Relaxed structures from a DFT study of these cases:
- tetrakis(dimethylamido)hafnium adsorbed on a full inhibitor layer of butyl(dimethylamino)dimethylsilane (bound by SiMe2(nBu)(NMe2) → SiC8H20N* + ½ H2; 2.0 per nm²) on bare W(110)
- the reaction Hf(NMe2)4 → C8H23HfN4* + H* (by C-H scission; Hf(NMe2)4 = tetrakis(dimethylamido)hafnium) at a full inhibitor layer of butyl(dimethylamino)dimethylsilane (bound by SiMe2(nBu)(NMe2) → SiC8H20N* + ½ H2; 2.0 per nm²) on bare W(110)
- the reaction Hf(NMe2)4 → Hf(NMe2)3* + NMe2* (Hf(NMe2)4 = tetrakis(dimethylamido)hafnium) at a full inhibitor layer of butyl(dimethylamino)dimethylsilane (bound by SiMe2(nBu)(NMe2) → SiC8H20N* + ½ H2; 2.0 per nm²) on bare W(110)
- the reaction [C8H20NSi]* + Hf(NMe2)4 → NMe2* + [C8H20NSi]Hf(NMe2)3* (Hf(NMe2)4 = tetrakis(dimethylamido)hafnium) at a full inhibitor layer of butyl(dimethylamino)dimethylsilane (bound by SiMe2(nBu)(NMe2) → SiC8H20N* + ½ H2; 2.0 per nm²) on bare W(110)
- tetrakis(dimethylamido)hafnium adsorbed on a full inhibitor layer of butyl(dimethylamino)dimethylsilane (bound by SiMe2(nBu)(NMe2) → SiC8H20N* + ½ H2; 2.0 per nm²), less one molecule per cell, on bare W(110)
- the reaction Hf(NMe2)4 → Hf(NMe2)3* + NMe2* (Hf(NMe2)4 = tetrakis(dimethylamido)hafnium) at a full inhibitor layer of butyl(dimethylamino)dimethylsilane (bound by SiMe2(nBu)(NMe2) → SiC8H20N* + ½ H2; 2.0 per nm²), less one molecule per cell, on bare W(110)
- the reaction Hf(NMe2)4 → C8H23HfN4* + H* (by C-H scission; Hf(NMe2)4 = tetrakis(dimethylamido)hafnium) at a full inhibitor layer of butyl(dimethylamino)dimethylsilane (bound by SiMe2(nBu)(NMe2) → SiC8H20N* + ½ H2; 2.0 per nm²), less one molecule per cell, on bare W(110)
- the reaction [C8H20NSi]* + Hf(NMe2)4 → NMe2* + [C8H20NSi]Hf(NMe2)3* (Hf(NMe2)4 = tetrakis(dimethylamido)hafnium) at a full inhibitor layer of butyl(dimethylamino)dimethylsilane (bound by SiMe2(nBu)(NMe2) → SiC8H20N* + ½ H2; 2.0 per nm²), less one molecule per cell, on bare W(110)

They can include metastable forms and reference structures, such as a clean host or a free molecule. Learned potentials proposed many of the starting structures, and made any amorphous part.

A slab (C32H84HfN7Si3W84), relaxed in r2SCAN+rVV10 with the first 42 atoms held:
211
Lattice="12.9382 0 0 -5.9863 11.47 0 0 0 30" pbc="T T F"
W 3.862 0.273 6
W 11.586 0.819 6
W 6.373 1.365 6
W 1.159 1.912 6
W 8.883 2.458 6
W 3.669 3.004 6
W -1.545 3.55 6
W 6.179 4.096 6
W 0.965 4.643 6
W 8.69 5.189 6
W 3.476 5.735 6
W -1.738 6.281 6
W 5.986 6.827 6
W 0.772 7.374 6
W 8.497 7.92 6
W 3.283 8.466 6
W -1.931 9.012 6
W 5.793 9.558 6
W 0.579 10.104 6
W -4.635 10.651 6
W 3.09 11.197 6
W 0 0 8.235
W 7.724 0.546 8.235
W 2.51 1.092 8.235
W 10.235 1.639 8.235
W 5.021 2.185 8.235
W -0.193 2.731 8.235
W 7.531 3.277 8.235
W 2.317 3.823 8.235
W 10.042 4.37 8.235
W 4.828 4.916 8.235
W -0.386 5.462 8.235
W 7.338 6.008 8.235
W 2.124 6.554 8.235
W -3.09 7.101 8.235
W 4.635 7.647 8.235
W -0.579 8.193 8.235
W 7.145 8.739 8.235
W 1.931 9.285 8.235
W -3.283 9.832 8.235
W 4.441 10.378 8.235
W -0.772 10.924 8.235
W 3.851 0.265 10.466
W 11.589 0.824 10.484
W 6.372 1.36 10.459
W 1.152 1.903 10.474
W 8.88 2.459 10.462
W 3.675 3.02 10.472
W -1.558 3.546 10.472
W 6.181 4.092 10.462
W 0.968 4.652 10.48
W 8.699 5.198 10.465
W 3.48 5.739 10.488
W -1.716 6.289 10.473
W 5.986 6.816 10.477
W 0.773 7.37 10.472
W 8.495 7.929 10.474
W 3.278 8.454 10.477
W -1.935 9.003 10.48
W 5.798 9.561 10.484
W 0.571 10.085 10.479
W -4.64 10.643 10.465
W 3.098 11.211 10.468
W 7.696 0.543 12.623
W 2.539 1.089 12.595
W 5.024 2.155 12.62
W -0.163 2.739 12.637
W 7.528 3.276 12.573
W 2.343 3.833 12.64
W 10.031 4.4 12.623
W -0.359 5.462 12.613
W 7.327 5.99 12.617
W -3.136 7.099 12.635
W 1.926 9.321 12.596
W 4.44 10.413 12.633
W -0.801 10.909 12.623
W 12.902 0.033 12.708
W 10.181 1.65 12.718
W 4.872 4.861 12.732
W 2.181 6.538 12.709
W 4.642 7.68 12.656
W 7.123 8.741 12.651
W -3.272 9.835 12.671
W -0.579 8.212 12.757
C -3.663 8.59 14.493
C 0 1.267 14.596
C 3.29 7.102 14.614
H -3.504 7.447 14.6
H -0.094 2.411 14.657
H 4.4 7.392 14.657
H 2.152 3.45 14.933
H 9.492 3.848 15.023
H 8.288 8.665 14.99
H 0.946 1.141 15.129
N 10.12 1.83 15.082
N 5.004 4.822 15.136
H 4.332 10.217 15.078
H 8.582 0.365 15.243
H 7.082 5.162 15.242
H 0.082 6.295 15.24
H 2.876 7.939 15.184
N -0.789 8.206 15.167
H 8.038 2.048 15.284
H 4.368 2.795 15.266
H -1.7 3.635 15.302
H 6.117 3.048 15.373
H -1.683 6.285 15.375
H 6.106 6.634 15.373
H 0.485 9.893 15.403
H -1.256 11.353 15.38
C 10.254 3.232 15.541
H 2.754 0.93 15.601
C 8.821 1.363 15.623
H 1.264 8.319 15.561
Si 11.512 0.839 15.711
C 5.144 3.451 15.671
Si 3.44 5.562 15.661
C 6.157 5.585 15.665
C -0.779 6.815 15.681
Si -2.299 9.079 15.69
C 2.166 4.193 15.753
H 1.152 4.584 15.838
C 0.367 8.885 15.797
H 6.53 9.249 15.799
C 4.84 10.58 15.993
C -1.869 10.849 16.139
C 2.884 0.242 16.447
H 5.12 8.541 16.538
C 5.726 9.454 16.518
H -4.024 11.113 16.477
H 10.068 3.303 16.619
H 8.831 1.352 16.723
H 2.383 3.612 16.658
H 4.024 10.729 16.714
H 5.085 3.452 16.77
H 6.206 5.512 16.759
H -0.686 6.796 16.775
H 0.257 8.917 16.893
H -1.241 10.762 17.036
H 8.855 5.035 17.264
H -3.138 7.327 17.303
H 6.546 1.109 17.405
C 11.934 1.507 17.423
H -0.765 2.574 17.408
H 1.686 7.099 17.42
C -2.773 8.355 17.368
C 3.596 6.082 17.478
H 4.251 6.955 17.553
C 2.982 1.046 17.742
H 3.901 1.643 17.722
H -0.128 0.985 17.813
H 2.15 1.759 17.78
H 7.365 7.767 17.846
H -3.572 8.961 17.802
H 2.09 10.644 17.819
C 6.317 9.662 17.912
H 7.173 10.34 17.852
H 11.123 1.338 18.142
H 7.603 4.135 18.118
H -1.733 4.907 18.116
H 4.074 5.29 18.072
C 2.234 6.425 18.089
H -1.938 8.374 18.076
H 1.619 5.519 18.162
C 8.502 4.74 18.264
C 6.638 1.298 18.487
C 6.751 8.344 18.543
H 5.584 10.16 18.56
H 6.434 2.36 18.661
H 8.206 5.662 18.788
H 5.885 7.73 18.801
C 2.169 10.973 18.868
C 2.951 0.192 19.003
H 5.838 0.73 18.985
N 7.941 0.928 18.998
N 9.506 4.003 19.002
H -2.238 10.915 19.009
C -2.196 4.748 19.104
H -3.984 11.123 19.087
H 3.161 10.692 19.231
H 0.365 8.036 19.37
H 2.887 8.011 19.382
H 1.42 10.396 19.436
H -2.354 5.743 19.547
C 2.31 7.082 19.463
H 7.336 8.497 19.452
H -1.465 4.219 19.725
H 3.065 0.804 19.901
Hf 9.089 2.281 20.012
C 0.93 7.376 20.036
H 2.87 6.433 20.146
H -0.586 2.19 20.158
H 0.351 6.455 20.151
H 12.561 0.477 20.516
C 12.054 1.397 20.847
N 10.618 1.231 20.863
H 0.986 7.858 21.013
N 7.736 2.908 21.408
H 8.321 4.925 21.367
H 4.658 10.668 21.452
H 6.832 1.028 21.648
H 6.597 4.67 21.69
H 9.134 0.051 21.789
C 10.224 0.166 21.766
H -0.492 1.645 21.845
H 5.753 2.4 21.926
C 7.608 4.273 21.876
C 6.784 2.038 22.063
H 10.556 0.353 22.797
H 7.79 4.354 22.959
H 6.96 1.97 23.147

A slab (C32H84HfN7Si3W84), relaxed in r2SCAN+rVV10 with the first 42 atoms held:
211
Lattice="12.9382 0 0 -5.9863 11.47 0 0 0 30" pbc="T T F"
W 3.862 0.273 6
W 11.586 0.819 6
W 6.373 1.365 6
W 1.159 1.912 6
W 8.883 2.458 6
W 3.669 3.004 6
W -1.545 3.55 6
W 6.179 4.096 6
W 0.965 4.643 6
W 8.69 5.189 6
W 3.476 5.735 6
W -1.738 6.281 6
W 5.986 6.827 6
W 0.772 7.374 6
W 8.497 7.92 6
W 3.283 8.466 6
W -1.931 9.012 6
W 5.793 9.558 6
W 0.579 10.104 6
W -4.635 10.651 6
W 3.09 11.197 6
W 0 0 8.235
W 7.724 0.546 8.235
W 2.51 1.092 8.235
W 10.235 1.639 8.235
W 5.021 2.185 8.235
W -0.193 2.731 8.235
W 7.531 3.277 8.235
W 2.317 3.823 8.235
W 10.042 4.37 8.235
W 4.828 4.916 8.235
W -0.386 5.462 8.235
W 7.338 6.008 8.235
W 2.124 6.554 8.235
W -3.09 7.101 8.235
W 4.635 7.647 8.235
W -0.579 8.193 8.235
W 7.145 8.739 8.235
W 1.931 9.285 8.235
W -3.283 9.832 8.235
W 4.441 10.378 8.235
W -0.772 10.924 8.235
W 3.853 0.268 10.466
W 11.589 0.825 10.485
W 6.373 1.359 10.461
W 1.153 1.904 10.473
W 8.879 2.456 10.464
W 3.675 3.023 10.471
W -1.559 3.544 10.473
W 6.18 4.091 10.463
W 0.969 4.653 10.477
W 8.696 5.194 10.464
W 3.48 5.743 10.488
W -1.717 6.287 10.467
W 5.988 6.816 10.477
W 0.775 7.371 10.477
W 8.494 7.927 10.471
W 3.278 8.455 10.477
W -1.934 9.003 10.479
W 5.798 9.563 10.478
W 0.571 10.083 10.486
W -4.64 10.643 10.466
W 3.098 11.211 10.471
W 7.699 0.541 12.627
W 2.542 1.097 12.599
W 5.025 2.16 12.619
W -0.155 2.743 12.64
W 7.524 3.27 12.581
W 2.343 3.84 12.629
W 10.026 4.394 12.617
W -0.359 5.462 12.608
W 7.317 5.977 12.615
W -3.142 7.092 12.616
W 4.649 7.689 12.646
W 1.923 9.319 12.606
W 4.45 10.417 12.629
W -0.8 10.903 12.631
W 12.909 0.039 12.708
W 10.182 1.649 12.729
W 4.857 4.868 12.742
W 2.179 6.541 12.714
W 7.136 8.748 12.659
W -3.272 9.844 12.656
W -0.596 8.204 12.768
C -3.776 8.589 14.427
H -3.635 7.441 14.543
C 0.027 1.278 14.595
C 3.278 7.212 14.601
H -0.074 2.422 14.657
H 4.379 7.544 14.652
H 8.166 8.676 14.921
H 4.806 10.039 15.035
H 0.978 1.165 15.121
N 10.149 1.824 15.097
H 2.125 3.618 15.125
H 9.511 3.837 15.05
N 4.987 4.903 15.13
H 2.831 8.061 15.132
H 7.079 5.172 15.174
H -0.205 6.116 15.189
N -0.921 8.094 15.172
H 8.633 0.345 15.293
H 4.292 2.903 15.337
H -1.676 3.635 15.308
H -1.961 6.238 15.342
H 6.152 6.682 15.275
H 8.068 2.021 15.358
H 6.048 3.102 15.408
H -1.207 11.244 15.402
H 2.832 0.904 15.456
H 0.495 9.655 15.477
C 10.283 3.226 15.557
C 6.178 5.642 15.604
C -1.02 6.694 15.649
Si -2.405 9.039 15.647
Si 11.548 0.845 15.72
C 8.87 1.344 15.67
C 5.093 3.545 15.708
Si 3.464 5.713 15.7
H 1.099 8.006 15.698
C 2.152 4.391 15.908
C 0.254 8.667 15.871
H 1.151 4.821 15.953
C 5.005 10.545 15.995
C -1.901 10.781 16.117
C 2.879 0.235 16.328
H -4.052 11.143 16.311
H 6.06 8.687 16.367
H 4.041 10.571 16.515
H 10.11 3.292 16.638
H 6.257 5.604 16.698
H -0.918 6.643 16.742
H 8.913 1.332 16.77
H 5.052 3.587 16.807
C 5.984 9.685 16.819
H 7.005 10.09 16.789
H 2.345 3.879 16.857
H 0.08 8.723 16.957
H -1.344 10.664 17.056
H 6.754 0.782 17.194
H 8.791 4.891 17.159
H -3.391 7.311 17.19
C -2.997 8.324 17.291
C 11.95 1.516 17.438
H -0.539 2.512 17.393
C 3.765 6.266 17.49
H 4.545 7.032 17.539
C 2.91 1.067 17.607
H 3.848 1.633 17.648
H 2.103 1.806 17.561
H 2.196 7.733 17.725
H -3.809 8.952 17.667
H -0.278 0.858 17.946
H 1.661 6.09 17.996
H 11.05 1.583 18.057
H 7.414 4.271 18.072
H 4.148 5.402 18.054
H -2.217 8.313 18.059
H 2.428 10.65 18.146
C 6.582 1.117 18.229
H 6.261 2.164 18.186
H -1.874 4.75 18.204
C 8.373 4.795 18.172
C 2.496 6.78 18.177
H 4.525 9.125 18.278
C 5.542 9.535 18.273
H 8.15 5.814 18.528
H 5.732 0.534 18.617
H 6.567 7.658 18.638
H 5.464 10.524 18.737
C 2.746 0.24 18.876
H -4.205 11.194 18.877
H -2.464 10.947 18.97
N 7.748 0.964 19.073
N 9.253 4.086 19.077
C 6.458 8.645 19.099
C 2.171 11.051 19.141
C -2.391 4.718 19.178
H 7.459 9.074 19.188
H -2.471 5.76 19.527
H 1.367 10.413 19.541
C 2.631 6.975 19.684
H 2.789 0.868 19.769
H 3.045 10.928 19.785
H -1.749 4.175 19.877
H 3.372 7.758 19.884
H 0.866 8.221 19.883
H 10.859 1.308 20.126
H 3.029 6.056 20.129
H 6.07 8.497 20.11
Hf 8.375 2.586 20.164
H 0.58 6.514 20.211
C 1.301 7.327 20.338
H 4.652 3.033 20.439
H 5.739 5.265 20.405
N 6.681 3.43 20.903
H 7.433 5.394 20.913
H 5.597 1.63 20.97
C 5.449 2.702 21.125
C 6.499 4.856 21.091
C 10.81 1.347 21.222
H 1.408 7.517 21.407
H 10.88 0.31 21.585
H 11.71 1.881 21.56
N 9.593 2 21.664
H 5.075 2.846 22.149
H 6.169 5.085 22.115
C 9.505 2.09 23.103
H 8.579 2.586 23.394
H 10.346 2.66 23.523
H 9.522 1.095 23.571

A slab (C24H60N3Si3W84), relaxed in r2SCAN+rVV10 with the first 42 atoms held:
174
Lattice="12.9382 0 0 -5.9863 11.47 0 0 0 30" pbc="T T F"
W 3.862 0.273 6
W 11.586 0.819 6
W 6.373 1.365 6
W 1.159 1.912 6
W 8.883 2.458 6
W 3.669 3.004 6
W -1.545 3.55 6
W 6.179 4.096 6
W 0.965 4.643 6
W 8.69 5.189 6
W 3.476 5.735 6
W -1.738 6.281 6
W 5.986 6.827 6
W 0.772 7.374 6
W 8.497 7.92 6
W 3.283 8.466 6
W -1.931 9.012 6
W 5.793 9.558 6
W 0.579 10.104 6
W -4.635 10.651 6
W 3.09 11.197 6
W 0 0 8.235
W 7.724 0.546 8.235
W 2.51 1.092 8.235
W 10.235 1.639 8.235
W 5.021 2.185 8.235
W -0.193 2.731 8.235
W 7.531 3.277 8.235
W 2.317 3.823 8.235
W 10.042 4.37 8.235
W 4.828 4.916 8.235
W -0.386 5.462 8.235
W 7.338 6.008 8.235
W 2.124 6.554 8.235
W -3.09 7.101 8.235
W 4.635 7.647 8.235
W -0.579 8.193 8.235
W 7.145 8.739 8.235
W 1.931 9.285 8.235
W -3.283 9.832 8.235
W 4.441 10.378 8.235
W -0.772 10.924 8.235
W 3.853 0.268 10.465
W 11.589 0.826 10.487
W 6.372 1.358 10.461
W 1.153 1.903 10.475
W 8.88 2.455 10.464
W 3.675 3.022 10.47
W -1.558 3.543 10.473
W 6.18 4.092 10.462
W 0.968 4.652 10.479
W 8.696 5.194 10.462
W 3.481 5.743 10.489
W -1.716 6.287 10.467
W 5.988 6.816 10.477
W 0.775 7.371 10.477
W 8.493 7.928 10.47
W 3.278 8.456 10.476
W -1.933 9.003 10.479
W 5.798 9.563 10.48
W 0.571 10.083 10.486
W -4.641 10.643 10.466
W 3.097 11.211 10.471
W 7.698 0.54 12.626
W 2.54 1.097 12.599
W 5.026 2.159 12.619
W -0.155 2.742 12.647
W 7.524 3.271 12.578
W 2.343 3.838 12.627
W 10.024 4.394 12.614
W -0.358 5.458 12.608
W 7.316 5.978 12.614
W -3.145 7.093 12.611
W 4.651 7.689 12.647
W 1.922 9.318 12.606
W 4.447 10.419 12.629
W -0.8 10.9 12.632
W 12.906 0.042 12.713
W 10.18 1.651 12.728
W 4.856 4.868 12.743
W 2.185 6.539 12.716
W 7.132 8.748 12.659
W -3.272 9.845 12.655
W -0.594 8.202 12.767
C -3.775 8.595 14.425
H -3.651 7.445 14.535
C 0.01 1.279 14.61
C 3.298 7.216 14.601
H -0.069 2.425 14.666
H 4.4 7.551 14.65
H 8.17 8.693 14.921
H 9.473 3.848 15.042
H 4.804 10.071 15.046
H 0.961 1.151 15.134
N 10.122 1.838 15.129
N 4.993 4.886 15.142
H 7.091 5.121 15.131
H 2.847 8.069 15.125
H 2.082 3.688 15.182
H -0.267 6.055 15.163
N -0.934 8.05 15.164
H 8.625 0.339 15.293
H 8.034 2.005 15.343
H 4.226 2.913 15.342
H -1.718 3.654 15.332
H -2.021 6.219 15.3
H 6.193 6.637 15.349
H 5.988 3.04 15.352
H -1.165 11.205 15.371
H 2.9 0.918 15.482
H 0.529 9.562 15.491
C 10.237 3.246 15.57
C 6.213 5.58 15.617
C -1.073 6.648 15.622
Si -2.396 9.025 15.644
Si 11.532 0.871 15.747
C 8.838 1.341 15.672
C 5.064 3.515 15.697
Si 3.495 5.735 15.722
H 1.079 7.89 15.695
C 0.256 8.578 15.873
C 2.152 4.454 15.966
H 1.17 4.92 16.033
C 5.002 10.566 16.013
C -1.852 10.759 16.104
C 2.956 0.241 16.346
H 6.063 8.711 16.373
H -3.989 11.173 16.354
H 4.041 10.567 16.539
H 10.05 3.34 16.649
H 6.329 5.476 16.704
H -0.982 6.581 16.715
H 7.023 10.117 16.747
H 8.853 1.324 16.773
H 5.066 3.537 16.796
C 6.003 9.714 16.815
H 2.347 3.938 16.913
H 0.08 8.625 16.958
H -1.274 10.635 17.03
H -3.432 7.322 17.185
C -3.006 8.323 17.286
H -0.567 2.563 17.39
C 11.984 1.543 17.452
C 3.826 6.335 17.489
H 4.683 7.014 17.52
C 3.052 1.054 17.634
H 2.296 1.846 17.608
H 2.472 8.009 17.625
H 4.027 1.553 17.672
H -3.801 8.974 17.658
H -0.156 0.924 17.874
H 1.691 6.468 17.894
H 4.098 5.468 18.107
C 2.609 7.033 18.106
H -2.231 8.291 18.058
H 11.155 1.533 18.165
H 4.587 9.173 18.32
C 5.602 9.585 18.282
H 6.668 7.727 18.639
H 5.537 10.58 18.733
C 2.848 0.219 18.891
H -4.132 11.23 18.892
H -2.407 10.881 18.967
C 6.543 8.712 19.099
H 7.535 9.161 19.179
C 2.702 7.235 19.615
H 1.388 8.959 19.726
H 2.932 0.827 19.794
H 3.617 7.788 19.853
H 0.568 7.416 19.959
H 2.804 6.257 20.099
H 6.169 8.561 20.114
C 1.488 7.966 20.174
H 1.553 8.095 21.256

A slab (C24H60N3Si3W84), relaxed in r2SCAN+rVV10 with the first 42 atoms held:
174
Lattice="12.9382 0 0 -5.9863 11.47 0 0 0 30" pbc="T T F"
W 3.862 0.273 6
W 11.586 0.819 6
W 6.373 1.365 6
W 1.159 1.912 6
W 8.883 2.458 6
W 3.669 3.004 6
W -1.545 3.55 6
W 6.179 4.096 6
W 0.965 4.643 6
W 8.69 5.189 6
W 3.476 5.735 6
W -1.738 6.281 6
W 5.986 6.827 6
W 0.772 7.374 6
W 8.497 7.92 6
W 3.283 8.466 6
W -1.931 9.012 6
W 5.793 9.558 6
W 0.579 10.104 6
W -4.635 10.651 6
W 3.09 11.197 6
W 0 0 8.235
W 7.724 0.546 8.235
W 2.51 1.092 8.235
W 10.235 1.639 8.235
W 5.021 2.185 8.235
W -0.193 2.731 8.235
W 7.531 3.277 8.235
W 2.317 3.823 8.235
W 10.042 4.37 8.235
W 4.828 4.916 8.235
W -0.386 5.462 8.235
W 7.338 6.008 8.235
W 2.124 6.554 8.235
W -3.09 7.101 8.235
W 4.635 7.647 8.235
W -0.579 8.193 8.235
W 7.145 8.739 8.235
W 1.931 9.285 8.235
W -3.283 9.832 8.235
W 4.441 10.378 8.235
W -0.772 10.924 8.235
W 3.847 0.262 10.474
W 11.577 0.818 10.473
W 6.367 1.361 10.459
W 1.156 1.908 10.471
W 8.879 2.465 10.456
W 3.669 3.009 10.479
W -1.545 3.563 10.455
W 6.183 4.09 10.464
W 0.971 4.649 10.488
W 8.699 5.201 10.461
W 3.481 5.74 10.491
W -1.715 6.291 10.479
W 5.981 6.815 10.475
W 0.775 7.372 10.47
W 8.497 7.927 10.471
W 3.288 8.47 10.501
W -1.937 9.005 10.481
W 5.79 9.548 10.49
W 0.573 10.087 10.477
W -4.637 10.653 10.461
W 3.091 11.193 10.465
W 7.685 0.549 12.605
W 10.198 1.687 12.577
W 5 2.146 12.624
W 7.547 3.277 12.578
W 2.343 3.838 12.642
W 10.047 4.396 12.628
W -0.356 5.454 12.623
W 7.342 6.003 12.612
W -3.122 7.086 12.645
W 7.111 8.729 12.628
W 1.933 9.342 12.605
W -0.812 10.912 12.619
W 6.93 11.461 12.614
W 2.497 1.084 12.653
W -0.183 2.735 12.655
W 4.887 4.846 12.709
W 2.199 6.539 12.713
W 4.644 7.69 12.682
W -0.546 8.204 12.737
W -3.268 9.8 12.693
W 4.434 10.448 12.794
C 0.371 1.148 14.464
C 3.361 6.978 14.629
H -3.18 7.414 14.641
C -3.446 8.534 14.567
H 0.031 2.22 14.67
H 4.473 7.268 14.659
H 10.06 1.824 14.845
H 1.397 1.131 14.902
H 2.186 3.378 14.887
H -4.43 8.509 15.044
H 8.662 0.709 15.057
H 4.418 2.665 15.129
N 5.063 4.691 15.114
H 7.147 5.013 15.185
H 0.211 6.287 15.2
H 2.959 7.786 15.241
N -0.638 8.208 15.158
N 4.564 11.226 15.18
H -1.344 11.425 15.159
H 6.173 2.904 15.293
H 0.682 9.859 15.288
C 9.684 0.929 15.385
H -1.545 6.291 15.409
H 6.184 6.481 15.412
H 1.425 8.262 15.411
C 5.192 3.296 15.583
Si 12.254 0.185 15.708
C 2.216 4.096 15.73
Si 3.516 5.439 15.662
C 6.236 5.418 15.651
C -0.627 6.817 15.674
C 0.567 8.858 15.704
Si -2.108 9.101 15.746
H 6.645 9.261 15.658
H 2.976 9.967 15.691
H 1.211 4.502 15.837
H 4.57 9.238 15.924
C 3.996 10.155 16.029
H -4.844 10.117 16.055
C -1.629 10.893 16.078
H 3.066 1.154 16.3
C 7.034 10.063 16.301
H 9.649 1.227 16.442
H 2.427 3.475 16.61
H 5.101 3.235 16.678
H 6.315 5.29 16.739
H -0.71 10.821 16.671
H -0.489 6.798 16.763
H 0.538 8.906 16.804
C 3.353 0.273 16.885
H -1.183 2.338 16.891
H 3.966 10.457 17.086
H -3.568 11.208 17.082
C 12.109 1.346 17.184
H 1.874 7.108 17.445
H 6.125 7.722 17.439
C 3.701 5.951 17.475
H 4.408 6.785 17.544
H -2.793 7.422 17.51
C -2.451 8.458 17.49
H 0.181 1.47 17.59
H 7.861 7.803 17.553
C 6.854 9.693 17.779
H 11.474 0.978 17.993
C 6.94 8.188 18.001
H -3.22 9.069 17.97
H 4.843 1.29 18.053
H 4.136 5.134 18.067
C 2.373 6.384 18.1
H -1.556 8.529 18.115
C 3.924 0.72 18.229
H 1.692 5.525 18.166
H 5.891 10.041 18.169
H -5.326 10.208 18.383
H 2.651 2.457 18.529
H -1.762 11.301 18.796
C 2.946 1.545 19.054
H 2.034 0.978 19.26
H 3.201 7.867 19.411
H 0.718 8.217 19.418
C 2.518 7.012 19.482
C 6.856 7.782 19.463
H 6.874 6.697 19.581
H 5.933 8.149 19.92
H 3.376 1.84 20.013
H 7.694 8.193 20.032
H 0.486 6.626 20.139
C 1.183 7.464 20.06
H 2.999 6.294 20.156
H 1.295 7.9 21.054
